Relaxed surfaces of TiO2 (I4/mmm)

Miller indices refer to the conventional cell with roughly a = 10.7 Å, c = 3.8 Å. A slab's termination, or an adsorbate's site, needn't be the most stable one. Unless it was free, the lattice is the bulk crystal's, which may come from another functional.

A (001) slab with H2O added as an adsorbate (2 H, 33 O and 16 Ti atoms), relaxed in r2SCAN+U with the first 12 atoms held:
51
Lattice="10.5556 0 0 0 10.5556 0 0 0 20.3774" pbc="T T F"
O 2.116 0.003 5.945
O 8.428 0.005 5.947
O 10.546 2.142 5.908
O 10.552 8.424 5.91
O 2.986 2.982 6.041
O 7.554 2.987 6.042
O 2.994 7.579 6.042
O 7.558 7.58 6.041
Ti 1.72 1.741 6.341
Ti 8.82 1.743 6.342
Ti 1.725 8.821 6.34
Ti 8.824 8.823 6.342
O 3.204 5.284 7.736
O 5.277 7.344 7.743
O 5.29 3.186 7.84
Ti 3.492 3.492 7.765
O 7.368 5.255 7.848
Ti 3.484 7.073 7.772
Ti 7.067 7.058 7.771
Ti 7.086 3.461 7.875
O 2.04 2.015 8.107
O 8.563 2.03 8.113
O 2 8.519 8.114
O 8.566 8.493 8.113
O 3.134 3.354 9.727
O 7.207 7.419 9.736
O 3.252 7.326 9.764
O 7.371 3.125 9.907
Ti 8.756 1.792 10.022
O 2.081 0.022 10.088
O 8.411 0.012 10.079
Ti 1.775 1.817 10.079
O 10.551 2.097 10.056
O 10.534 8.52 10.11
Ti 1.771 8.795 10.084
Ti 8.736 8.783 10.087
Ti 3.456 3.634 11.495
Ti 3.504 7.066 11.55
Ti 6.931 7.087 11.508
O 2.255 2.328 11.813
O 5.187 3.237 11.815
O 7.299 5.344 11.803
O 2.249 8.316 11.827
O 8.243 8.286 11.82
O 8.457 2.235 11.902
Ti 6.968 3.566 11.906
O 3.074 5.348 11.992
O 5.222 7.487 12.004
H 8.738 1.885 12.751
O 7.139 3.3 13.734
H 6.381 3.371 14.318

A (001) slab with H2O added as an adsorbate (2 H, 33 O and 16 Ti atoms), relaxed in r2SCAN+U with the first 12 atoms held:
51
Lattice="10.5556 0 0 0 10.5556 0 0 0 20.3774" pbc="T T F"
O 2.116 0.003 5.945
O 8.428 0.005 5.947
O 10.546 2.142 5.908
O 10.552 8.424 5.91
O 2.986 2.982 6.041
O 7.554 2.987 6.042
O 2.994 7.579 6.042
O 7.558 7.58 6.041
Ti 1.72 1.741 6.341
Ti 8.82 1.743 6.342
Ti 1.725 8.821 6.34
Ti 8.824 8.823 6.342
O 5.277 7.334 7.748
O 5.279 3.206 7.781
Ti 3.487 3.49 7.765
Ti 7.077 3.479 7.807
O 3.178 5.28 7.757
O 7.385 5.271 7.804
Ti 3.483 7.067 7.769
Ti 7.071 7.061 7.768
O 2.021 2.027 8.113
O 8.544 2.054 8.116
O 2.006 8.515 8.117
O 8.564 8.499 8.115
O 3.227 3.276 9.742
O 7.243 7.371 9.743
O 7.283 3.195 9.814
O 3.27 7.316 9.758
O 2.1 0.003 10.104
Ti 1.788 1.795 10.088
Ti 8.758 1.793 10.096
O 0.008 2.072 10.086
O 10.553 8.502 10.117
Ti 1.79 8.773 10.095
Ti 8.754 8.775 10.091
O 8.438 10.552 10.09
Ti 3.528 3.565 11.509
Ti 3.544 7.025 11.535
Ti 6.986 7.03 11.51
Ti 7.023 3.519 11.639
O 2.284 2.307 11.827
O 8.349 2.26 11.834
O 7.394 5.288 11.839
O 2.283 8.27 11.834
O 8.265 8.254 11.827
O 5.248 3.131 11.92
O 3.148 5.294 11.964
O 5.267 7.427 11.99
H 7.808 2.58 13.95
O 7.127 3.264 13.897
H 6.309 2.855 14.198

A (001) slab with NH3 added as an adsorbate (3 H, 1 N, 32 O and 16 Ti atoms), relaxed in r2SCAN+U with the first 12 atoms held:
52
Lattice="10.5556 0 0 0 10.5556 0 0 0 20.3774" pbc="T T F"
O 2.116 0.003 5.945
O 8.428 0.005 5.947
O 10.546 2.142 5.908
O 10.552 8.424 5.91
O 2.986 2.982 6.041
O 7.554 2.987 6.042
O 2.994 7.579 6.042
O 7.558 7.58 6.041
Ti 1.72 1.741 6.341
Ti 8.82 1.743 6.342
Ti 1.725 8.821 6.34
Ti 8.824 8.823 6.342
O 5.274 3.352 7.664
O 5.286 7.22 7.721
Ti 3.472 3.511 7.773
Ti 7.071 3.503 7.773
O 7.504 5.267 7.804
Ti 7.094 7.038 7.768
Ti 3.477 7.067 7.774
O 3.055 5.29 7.854
O 1.939 2.121 8.111
O 8.548 2.059 8.123
O 1.981 8.522 8.112
O 8.569 8.471 8.114
H 0.13 4.151 9.127
O 3.461 3.12 9.724
H 1.475 4.882 9.706
O 3.357 7.456 9.723
O 7.15 3.146 9.75
O 7.259 7.313 9.752
N 0.81 4.134 9.881
O 2.143 0.108 10.075
Ti 8.61 1.65 10.096
Ti 1.665 1.913 10.084
Ti 8.735 8.746 10.098
O 10.553 8.656 10.108
Ti 1.81 8.9 10.085
O 8.147 10.457 10.085
O 10.399 1.672 10.151
H 0.32 4.355 10.743
Ti 3.564 3.542 11.478
Ti 6.952 3.499 11.531
Ti 7.01 6.974 11.528
Ti 3.568 7.073 11.484
O 3.138 5.309 11.719
O 8.202 2.245 11.827
O 2.189 2.416 11.794
O 8.308 8.178 11.831
O 2.291 8.304 11.801
O 7.426 5.23 11.873
O 5.294 7.389 11.998
O 5.246 3.161 12.081

A (001) slab with NH3 added as an adsorbate (3 H, 1 N, 32 O and 16 Ti atoms), relaxed in r2SCAN+U with the first 12 atoms held:
52
Lattice="10.5556 0 0 0 10.5556 0 0 0 20.3774" pbc="T T F"
O 2.116 0.003 5.945
O 8.428 0.005 5.947
O 10.546 2.142 5.908
O 10.552 8.424 5.91
O 2.986 2.982 6.041
O 7.554 2.987 6.042
O 2.994 7.579 6.042
O 7.558 7.58 6.041
Ti 1.72 1.741 6.341
Ti 8.82 1.743 6.342
Ti 1.725 8.821 6.34
Ti 8.824 8.823 6.342
O 5.273 3.23 7.731
O 7.351 5.285 7.747
Ti 3.48 3.506 7.764
Ti 7.064 3.495 7.771
O 3.171 5.3 7.845
Ti 7.053 7.074 7.77
O 5.251 7.366 7.846
Ti 3.453 7.097 7.88
O 8.544 2.044 8.118
O 1.962 2.086 8.109
O 1.966 8.537 8.112
O 8.534 8.538 8.115
O 3.362 3.111 9.725
O 7.393 7.238 9.735
O 7.281 3.233 9.763
O 3.143 7.403 9.887
Ti 1.798 8.755 10.015
O 2.124 10.551 10.037
Ti 1.806 1.768 10.072
Ti 8.774 1.768 10.086
O 0.008 2.045 10.114
O 0.012 8.428 10.138
Ti 8.778 8.736 10.094
O 8.488 10.535 10.099
Ti 3.619 3.45 11.49
Ti 7.034 3.507 11.546
Ti 7.044 6.959 11.503
O 2.31 2.259 11.813
O 8.299 2.265 11.829
O 3.205 5.19 11.778
O 5.322 7.389 11.804
O 8.273 8.245 11.825
Ti 3.555 6.954 11.936
O 2.23 8.448 11.923
O 5.324 3.069 12.017
O 7.424 5.236 11.981
H 1.654 8.578 12.679
N 3.334 6.935 13.838
H 3.088 6.108 14.36
H 3.468 7.716 14.467

A (001) slab with NH3 added as an adsorbate (3 H, 1 N, 32 O and 16 Ti atoms), relaxed in r2SCAN+U with the first 12 atoms held:
52
Lattice="10.5556 0 0 0 10.5556 0 0 0 20.3774" pbc="T T F"
O 2.116 0.003 5.945
O 8.428 0.005 5.947
O 10.546 2.142 5.908
O 10.552 8.424 5.91
O 2.986 2.982 6.041
O 7.554 2.987 6.042
O 2.994 7.579 6.042
O 7.558 7.58 6.041
Ti 1.72 1.741 6.341
Ti 8.82 1.743 6.342
Ti 1.725 8.821 6.34
Ti 8.824 8.823 6.342
O 5.269 3.218 7.75
Ti 3.475 3.503 7.765
Ti 7.06 3.497 7.769
O 3.171 5.291 7.794
O 7.352 5.285 7.75
Ti 3.465 7.088 7.813
Ti 7.054 7.076 7.765
O 5.264 7.371 7.798
O 8.535 2.047 8.121
O 1.975 2.068 8.113
O 2.002 8.521 8.113
O 8.519 8.544 8.115
O 3.302 3.194 9.738
O 7.343 7.267 9.742
O 7.28 3.259 9.761
O 3.226 7.339 9.813
O 2.096 0.015 10.079
O 8.467 0.004 10.108
Ti 1.79 1.787 10.086
Ti 8.759 1.792 10.095
O 10.547 2.075 10.122
O 10.541 8.466 10.098
Ti 1.792 8.764 10.099
Ti 8.766 8.763 10.089
Ti 3.562 3.531 11.503
Ti 7.005 3.544 11.537
Ti 7.019 6.996 11.506
Ti 3.515 7.042 11.662
O 2.289 2.304 11.826
O 8.259 2.294 11.838
O 2.224 8.333 11.834
O 8.252 8.263 11.83
O 3.135 5.26 11.868
O 5.292 7.426 11.887
O 5.282 3.149 12
O 7.399 5.272 11.99
N 3.385 7.152 13.943
H 2.433 6.95 14.225
H 3.59 8.101 14.234
H 4.005 6.525 14.441

A (001) slab (32 O and 16 Ti atoms), relaxed in r2SCAN+U with the first 12 atoms held:
48
Lattice="10.5556 0 0 0 10.5556 0 0 0 20.3774" pbc="T T F"
O 2.116 0.003 5.945
O 8.428 0.005 5.947
O 10.546 2.142 5.908
O 10.552 8.424 5.91
O 2.986 2.982 6.041
O 7.554 2.987 6.042
O 2.994 7.579 6.042
O 7.558 7.58 6.041
Ti 1.72 1.741 6.341
Ti 8.82 1.743 6.342
Ti 1.725 8.821 6.34
Ti 8.824 8.823 6.342
O 5.27 3.208 7.767
Ti 3.477 3.492 7.773
Ti 7.063 3.493 7.773
O 3.177 5.281 7.765
O 7.365 5.283 7.768
Ti 3.481 7.072 7.773
Ti 7.066 7.074 7.773
O 5.274 7.358 7.767
O 2.002 2.044 8.116
O 8.538 2.046 8.117
O 2.008 8.516 8.116
O 8.542 8.518 8.118
O 3.253 3.249 9.757
O 7.287 3.249 9.758
O 3.257 7.313 9.757
O 7.289 7.316 9.758
O 2.09 0.003 10.098
O 8.457 0.003 10.099
Ti 1.787 1.792 10.1
Ti 8.757 1.793 10.1
O 10.549 2.075 10.114
O 10.551 8.484 10.113
Ti 1.789 8.768 10.1
Ti 8.76 8.767 10.101
Ti 3.54 3.546 11.533
Ti 7.002 3.546 11.534
Ti 3.543 7.016 11.533
Ti 7.003 7.017 11.534
O 2.285 2.292 11.832
O 8.26 2.295 11.832
O 2.284 8.268 11.83
O 8.265 8.265 11.833
O 3.146 5.282 11.941
O 7.398 5.282 11.939
O 5.271 3.149 11.954
O 5.272 7.414 11.956
